Relaxed structures from a DFT study of AlF3 (R-3c)

They can include metastable forms and reference structures, such as a clean host or a free molecule. Learned potentials proposed many of the starting structures, and made any amorphous part.

A crystal (AlF3), relaxed in rev-vdW-DF2:
{"group": "R-3c", "cell": {"a": 4.902, "c": 12.592}, "sites": [["Al", "6b", 0, 0, 0], ["F", "18e", 0, 0.4086, 0.25]]}

A crystal (AlF3), relaxed in rev-vdW-DF2:
{"group": "Pm-3m", "cell": {"a": 3.624}, "sites": [["Al", "1a", 0, 0, 0], ["F", "3d", 0, 0, 0.5]]}

A crystal (AlF3), relaxed in rev-vdW-DF2:
{"group": "Pm-3m", "cell": {"a": 3.624}, "sites": [["Al", "1b", 0.5, 0.5, 0.5], ["F", "3c", 0, 0.5, 0.5]]}
